Relaxed structures: amorphous Ge50Te45S5

A learned potential made each cell by melting and quenching, and DFT then relaxed it at 0 K.

A cell of the glass, with its volume free (50 Ge, 5 S and 45 Te atoms), relaxed in r2SCAN+rVV10:
100
Lattice="14.3473 0 0 0 14.3473 0 0 0 14.3473" pbc="T T T"
Te 14.232 10.922 0.092
Te 4.756 2.241 0.349
Te 14.043 6.863 0.462
Te 4.131 6.354 0.62
Te 4.565 10.112 0.611
Ge 1.843 1.484 0.815
Te 13.279 0.266 0.904
S 1.408 3.731 0.879
Ge 6.594 0.32 1.337
Ge 11.71 11.938 1.312
Ge 8.161 3.838 1.373
Te 10.33 5.47 1.686
Te 11.026 9.28 1.66
Ge 11.346 1.827 1.769
Ge 12.686 4.04 1.752
Ge 3.323 4.108 2.114
Ge 13.676 9.057 2.068
Te 4.165 13.592 2.224
Te 8.96 12.649 2.514
Te 7.749 8.122 2.614
Ge 5.377 7.109 2.753
Ge 0.896 13.012 2.851
Ge 4.416 11.065 3.084
Ge 10.119 0.5 3.487
Te 8.161 2.35 3.72
Te 12.863 12.132 3.817
Te 1.955 10.827 3.949
Te 1.279 5.853 4.01
S 4.081 8.465 3.97
Ge 13.354 7.316 4.242
Te 5.621 5.229 4.519
Ge 8.252 6.203 4.55
Ge 8.608 11.068 4.685
Te 3.056 1.871 4.778
Ge 10.264 9.147 4.769
Ge 0.922 0.216 4.917
Ge 6.134 11.374 4.906
Te 13.324 1.968 5.083
Te 6.038 13.992 5.214
Te 11.549 5.093 5.296
Ge 11.436 0.233 5.616
Ge 9.097 3.995 5.785
Ge 5.166 7.756 5.976
Ge 2.168 5.577 6.426
Ge 11.818 10.378 6.546
Te 13.796 8.544 6.643
S 9.248 12.182 6.602
Te 8.634 7.875 6.689
Ge 3.554 3.466 6.828
Ge 2.026 9.757 6.881
Ge 7.893 13.948 7.032
Te 0.629 12.897 7.074
Te 6.215 2.982 7.159
Te 5.051 10.517 7.166
Ge 12.291 12.811 7.221
S 3.104 7.497 7.256
Te 9.679 1.53 7.355
Ge 10.965 6.622 7.502
Te 0.11 4.959 7.766
Ge 4.24 12.993 8.033
Te 2.934 2.325 9.115
Te 13.275 2.038 9.238
Ge 7.215 4.347 9.224
Te 9.785 4.871 9.226
Te 11.239 9.584 9.186
Ge 7.629 10.953 9.188
Te 6.032 6.683 9.35
Te 6.699 13.539 9.366
Ge 1.715 9.633 9.568
Ge 11.421 13.428 9.567
Ge 1.069 14.14 9.669
Ge 0.861 3.823 10.098
Ge 3.536 5.764 10.096
Ge 9.845 11.631 10.253
Te 2.97 11.933 10.31
Ge 13.606 9.812 10.531
Te 13.145 6.8 10.786
Ge 8.058 7.958 10.769
Te 13.514 12.577 10.894
Ge 11.462 1.231 10.982
Te 7.144 2.74 11.258
Te 6.29 10.015 11.364
Te 2.686 8.009 11.519
Ge 4.402 2.361 11.723
S 4.019 4.652 12.138
Ge 10.296 3.452 12.252
Ge 0.904 5.901 12.255
Te 1.527 1.051 12.398
Ge 13.28 1.146 12.776
Ge 12.479 9.832 12.768
Te 10.196 11.23 12.831
Ge 12.043 7.425 13.168
Te 6.501 13.394 13.235
Te 12.822 3.735 13.323
Te 7.769 7.239 13.343
Ge 10.048 5.867 13.382
Ge 6.071 4.744 13.626
Ge 7.241 10.787 13.863
Ge 3.886 12.646 13.975
Te 9.329 1.798 14.315

A cell of the glass, with its volume free (50 Ge, 5 S and 45 Te atoms), relaxed in r2SCAN+rVV10:
100
Lattice="14.4673 0 0 0 14.4673 0 0 0 14.4673" pbc="T T T"
Te 2.467 5.54 0.044
Te 11.173 1.001 0.443
Ge 0.006 13.369 0.463
Ge 0.842 1.258 0.669
Te 13.027 6.97 0.664
Te 3.521 1.161 0.781
Ge 0.704 8.596 1.209
Te 2.117 12.008 1.275
Ge 5.42 6.903 1.389
Ge 10.691 9.146 1.365
Te 4.678 9.537 1.724
Ge 9.164 7.209 1.77
Ge 13.075 10.083 1.754
Te 10.124 4.746 1.928
Te 8.746 10.788 1.927
Te 14.248 3.214 2.014
Te 6.431 3.53 1.969
Ge 3.298 6.022 2.591
Te 13.104 12.778 2.65
Ge 4.335 2.364 2.982
Ge 12.604 5.566 2.976
Te 8.926 14.077 3.09
Te 7.14 7.085 3.533
Te 1.351 7.486 3.685
Ge 1.142 13.828 3.689
Ge 6.446 9.715 3.893
Ge 2.926 9.766 3.932
Te 4.983 0.173 4.273
Te 11.769 7.778 4.306
Ge 7.439 3.363 4.356
Te 2.999 4.095 4.433
Ge 9.493 4.724 4.56
Ge 7.538 0.927 4.741
Te 11.401 2.897 4.811
Ge 10.902 14.222 5.027
Te 0.299 1.381 5.214
S 4.562 8.727 5.254
Te 11.264 11.426 5.563
Te 1.873 12.154 5.67
Ge 10.556 6.378 6.214
Ge 3.341 1.8 6.498
Ge 6.312 3.872 6.522
Te 8.533 8.226 6.802
Te 5.959 12.039 6.84
Te 9.035 0.571 6.921
Te 13.981 4.995 6.962
Ge 13.192 0.327 7.099
Ge 13.52 11.813 7.145
Ge 12.431 2.822 7.234
Te 14.028 9.004 7.283
Ge 5.53 9.33 7.416
Ge 2.538 14.039 7.438
S 5.563 1.991 7.517
Te 5.054 6.088 7.478
S 8.324 4.209 7.604
Ge 11.347 9.572 7.741
Ge 8.5 12.494 7.952
Ge 7.646 6.275 8.278
Te 3.004 10.109 8.415
Ge 4.086 12.496 8.72
Ge 2.593 2.696 8.871
Te 0.579 0.451 9.065
Ge 0.676 4.396 9.199
Ge 11.214 3.17 9.492
Te 11.458 6.947 9.631
Ge 3.993 4.905 9.686
Te 12.272 11.267 9.737
Ge 6.41 2.171 9.917
Ge 13.734 8.953 10
Te 7.579 13.946 10.109
Ge 8.959 10.505 10.174
Te 1.866 6.4 10.384
S 13.318 3.792 10.492
Te 6.384 9.764 10.606
Te 11.352 0.82 10.747
Ge 8.109 6.281 10.717
Ge 1.557 10.029 10.733
Ge 5.653 12.27 10.674
Te 3.971 1.296 10.755
Ge 9.702 8.247 11.04
Ge 9.555 4.27 11.148
Te 5.716 5.553 11.628
Te 1.461 12.693 11.599
Ge 12.96 5.766 11.879
Te 1.014 2.213 12.688
Te 8.053 2.725 12.652
Te 3.084 9.063 12.702
Te 9.357 11.449 12.738
Ge 13.352 12.824 12.724
Ge 9.526 0.443 12.833
S 11.066 4.657 12.824
Ge 12.334 2.316 12.988
Ge 3.566 3.139 13.243
Te 5.264 12.936 13.155
Ge 10.595 9.155 13.27
Te 13.269 10.195 13.448
Ge 3.036 11.568 13.373
Te 7.97 7.457 13.928
Ge 7.258 10.205 14.135
Ge 14.427 4.618 14.151

A cell of the glass, with its volume free (50 Ge, 5 S and 45 Te atoms), relaxed in r2SCAN+rVV10:
100
Lattice="14.4066 0 0 0 14.4066 0 0 0 14.4066" pbc="T T T"
Ge 6.122 2.338 0.072
Ge 1.39 10.676 0.115
Ge 14.041 0.919 0.236
Te 12.797 9.745 0.235
S 11.809 5.743 0.262
Te 9.817 1.519 0.378
Te 3.459 2.748 0.426
Ge 11.802 14.142 0.527
Te 6.958 4.76 0.845
Ge 5.739 13.347 1.011
Ge 1.018 7.123 1.351
Ge 11.557 7.689 1.502
Te 7.942 11.765 1.464
Te 13.557 3.146 1.691
Te 1.188 13.955 1.922
S 1.848 9.208 2.017
Ge 9.196 8.258 2.16
Te 6.71 1.233 2.538
Ge 5.087 5.645 2.531
Ge 2.685 1.613 2.715
Ge 2.565 5.72 2.813
Ge 14.038 9.855 2.791
Te 11.74 12.744 2.751
Te 5.75 8.197 2.961
Ge 9.333 14.3 3.141
Ge 1.3 3.582 3.31
Te 13.473 7.156 3.306
Te 9.438 5.954 3.567
Te 4.282 12.468 3.702
Ge 4.624 0.637 3.988
Ge 12.945 1.843 4.031
Ge 7.214 11.165 4.137
Te 10.343 2.295 4.288
S 5.666 4.349 4.274
Ge 13.723 13.797 4.385
Te 9.818 9.911 4.821
Te 2.573 6.463 5.358
Ge 6.541 7.735 5.424
Te 8.174 13.364 5.402
Te 14.238 3.676 5.471
Ge 9.024 7.489 5.632
Ge 5.08 5.788 5.921
Ge 2.687 10.018 6.038
Te 14.359 11.181 6.066
Te 1.735 0.213 6.257
Ge 3.419 12.492 6.258
Ge 5.069 0.982 6.456
Te 7.245 2.426 6.846
Te 5.699 9.769 6.824
Ge 10.102 1.34 6.852
Te 12.175 13.921 6.856
Te 12.895 7.635 7.2
Ge 9.94 11.28 7.219
Ge 12.283 10.184 7.461
S 5.142 13.374 7.46
Te 3.38 2.483 7.726
Ge 5.485 4.285 7.866
Ge 10.051 6.833 7.91
Ge 0.164 13.189 7.999
Te 11.064 3.566 8.158
Ge 4.339 7.937 8.411
Te 2.251 9.654 8.669
Te 1.905 5.517 8.835
Te 7.471 5.794 9.001
Te 9.155 9.193 8.954
Ge 0.31 7.725 9.348
Ge 7.225 1.86 9.568
Ge 12.039 1.287 9.71
Te 9.344 0.143 9.847
Ge 8.902 3.728 9.823
Te 12.997 10.582 10.046
Te 0.673 1.756 10.231
Ge 13.793 4.174 10.565
Te 5.437 8.545 10.844
Ge 12.581 13.152 10.946
Te 11.982 7.015 11.05
Ge 10.764 9.438 11.201
Ge 2.771 5.397 11.286
Ge 4.598 11.476 11.28
Te 4.835 0.125 11.476
Te 4.818 3.895 11.601
Te 7.305 11.405 11.857
Te 11.926 2.727 12.105
Ge 3.462 7.547 12.189
Te 0.481 12.708 12.185
Ge 9.415 3.752 12.309
Te 1.349 9.022 12.316
Ge 9.081 0.108 12.583
Ge 1.184 0.773 12.635
Te 0.782 4.668 12.866
Ge 6.287 6.045 12.876
Ge 10.375 6.005 12.92
Te 10.817 12.481 13.046
Ge 6.767 13.722 13.085
Ge 13.9 7.193 13.444
Ge 3.373 0.119 13.798
Te 8.775 7.902 13.856
Te 4.126 11.258 14.007
S 4.462 7.041 14.093
Ge 6.623 9.948 14.174

A cell of the glass, with its volume free (50 Ge, 5 S and 45 Te atoms), relaxed in r2SCAN+rVV10:
100
Lattice="14.2527 0 0 0 14.2527 0 0 0 14.2527" pbc="T T T"
Te 3.433 6.098 0.126
Ge 12.172 7.648 0.087
Ge 10.083 10.948 0.14
Ge 1.381 9.558 0.307
Ge 7.63 7.555 0.366
Te 12.238 2.56 0.656
Ge 0.466 3.371 0.75
Ge 9.903 8.563 0.955
Te 7.762 12.247 1.001
Ge 4.946 3.796 1.177
Ge 5.294 7.446 1.398
Ge 1.981 1.409 1.591
Te 4.278 9.858 1.554
Ge 13.708 13.038 1.631
Ge 11.35 12.234 1.928
Te 7.222 1.97 1.958
Te 4.146 13.509 2.148
Te 13.714 7.537 2.227
Ge 0.929 5.296 2.399
S 0.793 11.432 2.425
Te 10.167 5.052 2.598
S 10.131 14.049 2.571
Ge 11.849 3.016 3.206
Te 3.319 3.048 3.287
Ge 6.229 11.696 3.295
Ge 10.217 8.772 3.428
Te 0.118 0.58 3.487
Ge 7.758 4.07 3.669
Ge 5.41 1.112 3.841
Te 5.246 6.475 3.829
Ge 2.637 6.424 3.947
Te 7.724 9.324 3.969
Te 11.841 10.756 4.065
Ge 1.837 12.707 4.14
Te 1.797 8.919 4.181
Ge 11.05 0.857 4.373
Te 13.863 4.132 4.576
Ge 10.588 6.65 4.709
Te 7.457 13.326 5.153
Te 9.283 2.615 5.376
Ge 12.982 6.587 5.527
Te 4.514 10.668 5.627
Te 5.786 3.108 6.291
Te 8.514 6.28 6.284
Ge 9.313 11.267 6.327
Ge 6.514 8.587 6.384
Te 0.326 11.777 6.39
S 3.334 0.033 6.51
Te 2.284 5.738 6.475
Ge 12.335 13.979 6.496
Ge 0.976 8.131 6.591
Te 11.228 9.054 7.14
Ge 5.913 12.423 7.231
Ge 7.785 1.621 7.436
Ge 3.057 9.437 7.521
Ge 4.019 1.811 7.734
Te 11.923 2.171 7.768
Ge 12.764 5.682 7.87
Ge 1.916 13.201 7.927
Ge 4.85 5.632 8.079
Te 10.415 13.042 8.138
Te 7.559 10.377 8.208
Ge 1.914 2.765 8.697
Ge 13.84 3.657 8.727
Ge 9.326 7.646 8.737
Ge 8.857 3.545 8.864
Ge 10.578 5.434 9.022
Te 4.694 8.123 9.099
Te 3.296 11.392 9.296
Te 14.152 7.358 9.475
Ge 12.333 9.327 9.462
Te 7.244 5.591 9.672
Te 1.207 0.512 9.939
Te 5.441 1.058 9.85
Te 3.176 4.606 10.146
Te 13.355 11.655 10.062
Ge 11.506 0.978 10.528
Ge 12.996 3.213 11.109
Te 9.276 2.291 11.186
Te 10.569 8.565 11.24
Ge 1.363 10.767 11.155
S 11.363 4.974 11.256
Ge 5.117 3.217 11.413
S 8.021 12.503 11.37
Ge 12.721 6.76 11.935
Ge 10.17 11.767 11.886
Ge 5.977 5.578 12.086
Te 2.176 8.454 12.134
Te 6.864 8.902 12.462
Te 4.48 12.494 12.53
Te 0.586 4.5 12.605
Ge 8.239 0.049 12.734
Te 11.002 14.079 13.112
Ge 1.996 11.8 13.334
Te 3.747 2.118 13.485
Te 0.46 13.948 13.603
Te 8.053 5.151 13.718
Te 12.947 10.103 13.691
Ge 5.921 10.799 13.969
Ge 5.596 0.218 14.242

A cell of the glass, with its volume free (50 Ge, 5 S and 45 Te atoms), relaxed in r2SCAN+rVV10:
100
Lattice="14.3159 0 0 0 14.3159 0 0 0 14.3159" pbc="T T T"
Ge 3.488 10.017 0.022
Ge 13.428 7.832 0.192
Ge 7.179 7.564 0.64
Te 2.203 1.969 0.711
Te 12.489 10.355 0.838
Ge 11.165 4.947 0.923
Te 12.572 14.184 0.893
Te 2.064 12.283 1.019
Te 5.036 5.207 1.109
Te 1.715 8.17 1.076
Te 9.266 13.248 1.358
Ge 10.169 2.683 1.484
Ge 7.652 11.139 1.612
Te 13.541 4.956 2.07
Te 5.099 9.842 2.215
S 8.1 2.634 2.339
Te 9.839 6.798 2.274
Te 5.36 13.701 2.316
Ge 0.392 13.978 2.525
Ge 0.337 10.607 2.631
Ge 3.894 1.483 2.738
Ge 11.068 9.106 2.718
Ge 12.054 1.645 2.887
Ge 4.162 7.177 3.033
Ge 4.899 3.722 3.288
Ge 8.004 0.511 3.386
Ge 0.852 2.142 3.461
Te 9.043 10.303 3.83
Ge 4.012 11.816 3.838
S 13.952 12.424 3.938
Te 2.614 4.909 3.995
S 6.352 7.06 4.024
Ge 12.32 4.675 4.402
S 2.67 1.071 4.566
Ge 9.644 4.642 4.636
Te 10.542 0.245 4.655
Te 12.73 9.161 4.741
Ge 6.83 4.29 4.894
Te 6.444 11.712 5.24
Te 14.088 3.297 5.804
Ge 12.432 6.764 5.757
Te 3.136 8.525 5.94
Ge 9.577 2.405 5.993
Te 7.017 1.743 6.064
Ge 5.7 7.714 6.067
Ge 3.081 4.171 6.54
Te 9.968 6.429 6.651
Ge 9.674 9.751 6.838
Ge 7.033 9.698 6.902
Te 13.402 13.916 6.983
Te 2.691 12.282 7.088
Te 5.614 5.28 7.167
Ge 2.189 6.429 7.277
Ge 14.107 7.004 7.6
Te 9.373 12.488 7.685
Te 14.257 9.757 7.821
Ge 5.273 12.949 7.813
Te 2.006 1.562 8.29
Ge 13.41 2.173 8.263
Te 10.454 2.519 8.482
Ge 2.718 10.007 8.615
Ge 11.748 12.959 8.736
Ge 1.036 13.431 8.925
Te 5.695 10.516 9.064
Te 13.449 5.18 9.376
Te 10.548 9.23 9.594
Te 4.925 2.642 9.743
Ge 12.689 10.857 9.693
Te 3.056 6.766 9.78
Te 8.242 6.25 10.072
Ge 5.116 14.274 10.066
Ge 8.876 11.334 10.233
Te 7.737 0.386 10.295
Ge 11.096 0.31 10.464
Ge 1.523 4.741 10.527
Ge 2.4 2.362 10.827
Ge 9.504 3.871 10.999
Te 13.508 1.14 11.275
Te 2.182 11.212 11.325
Ge 6.964 2.782 11.51
Ge 7.114 9.792 11.742
Te 13.678 8.35 11.848
Ge 6.478 5.512 12.031
Ge 13.858 11.046 11.997
Te 10.575 12.48 12.108
Ge 9.612 7.126 12.343
Ge 1.982 7.833 12.515
Ge 4.479 13.978 12.476
Te 11.659 5.265 12.614
Te 5.241 7.924 12.838
Ge 1.955 13.608 12.902
Te 1.225 5.259 13.111
Ge 8.32 13.824 13.123
Te 6.074 11.908 13.179
Te 10.031 1.886 13.275
Ge 3.636 3.717 13.513
Ge 12.785 2.172 13.643
Te 5.954 1.548 13.705
S 8.159 5.738 13.685
Te 8.869 9.577 14.022

A cell of the glass, with its volume free (50 Ge, 5 S and 45 Te atoms), relaxed in r2SCAN+rVV10:
100
Lattice="14.4016 0 0 0 14.4016 0 0 0 14.4016" pbc="T T T"
S 8.412 14.362 0.162
Ge 13.788 6.493 0.549
Ge 1.27 9.565 0.545
Te 5.502 7.249 0.673
Te 3.642 10.865 1.154
Te 10.704 11.286 1.483
Ge 8.121 12.386 1.596
S 11.618 0.845 1.665
Te 1.81 6.97 1.68
Ge 8.396 3.195 1.898
Ge 13.317 12.522 1.874
Te 12.278 7.89 2.301
Te 2.944 3.526 2.408
Ge 5.54 4.418 2.441
Te 1.465 14.183 2.646
Ge 7.4 7.334 2.78
Te 0.11 10.189 2.942
Ge 4.087 0.862 2.989
Ge 9.917 1.504 3.01
Te 12.826 3.743 3.05
Te 9.517 5.458 3.014
Ge 2.641 11.566 3.54
Te 7.913 9.679 3.827
Te 8.641 13.766 3.849
Te 6.791 2.459 4.081
Ge 13.01 6.17 4.174
Ge 1.053 6.447 4.191
Te 4.028 9.126 4.388
Te 4.966 12.79 4.37
Te 5.698 6.192 4.617
Te 12.323 13.814 4.715
Ge 2.055 4.274 4.783
Ge 0.097 2.79 4.884
Ge 0.409 0.35 5.056
S 3.423 1.449 5.169
Ge 10.742 2.42 5.32
Ge 9.817 4.735 5.51
Ge 7.369 4.433 5.789
Ge 2.181 7.952 5.785
Ge 6.228 10.161 5.889
S 10.691 8.313 6.032
Ge 11.636 6.305 6.286
Te 14.081 11.382 6.301
Ge 3.88 3.651 6.415
Ge 4.182 14.175 6.58
Te 9.545 11.678 6.848
Ge 1.635 13.385 6.929
Ge 7.044 0.74 6.989
Te 12.917 2.777 6.973
Ge 11.414 13.583 7.201
Te 7.095 7.986 7.441
Ge 1.131 9.501 7.355
Te 9.746 1.244 7.605
Te 3.109 6.412 7.673
Ge 11.465 9.737 7.691
Te 6.748 3.32 8.088
Ge 13.313 5.514 8.056
Te 2.396 2.313 8.244
Te 3.212 10.774 8.305
Ge 4.791 8.191 8.834
Ge 12.848 12.111 8.763
Te 13.88 8.331 9.013
Te 6.478 13.531 9.155
Ge 8.507 11.855 9.311
Te 0.617 13.73 9.449
Ge 4.605 1.809 9.614
Te 11.41 5.2 9.912
Ge 7.64 9.518 10.014
Te 10.262 8.884 10.079
Ge 1.537 11.27 10.476
Te 1.162 4.937 10.629
Ge 4.918 6.561 10.813
Te 10.394 13.044 10.765
Ge 1.267 7.656 11.079
Te 12.856 1.856 11.43
Te 8.314 2.1 11.384
Te 7.485 6.457 11.443
Ge 11.708 10.747 11.462
Ge 3.714 0.475 11.636
Te 4.651 3.812 11.56
Ge 13.156 4.59 11.753
Te 3.642 12.196 11.929
Ge 7.54 13.913 12.227
Te 3.666 7.84 12.792
Te 13.533 7.98 12.805
Te 7.484 10.69 12.807
Ge 10.552 1.884 12.858
Ge 2.445 4.447 13.032
S 5.462 0.498 13.214
Ge 6.455 2.694 13.413
Ge 7.376 8.073 13.446
Te 2.095 1.75 13.466
Ge 10.124 10.27 13.465
Te 14.249 12.35 13.667
Ge 13.88 1.229 13.939
Te 10.586 4.237 14.014
Ge 10.709 14.089 14.224
Ge 13.246 4.036 14.3
Ge 2.436 13.006 14.338
Te 9.76 7.802 14.382
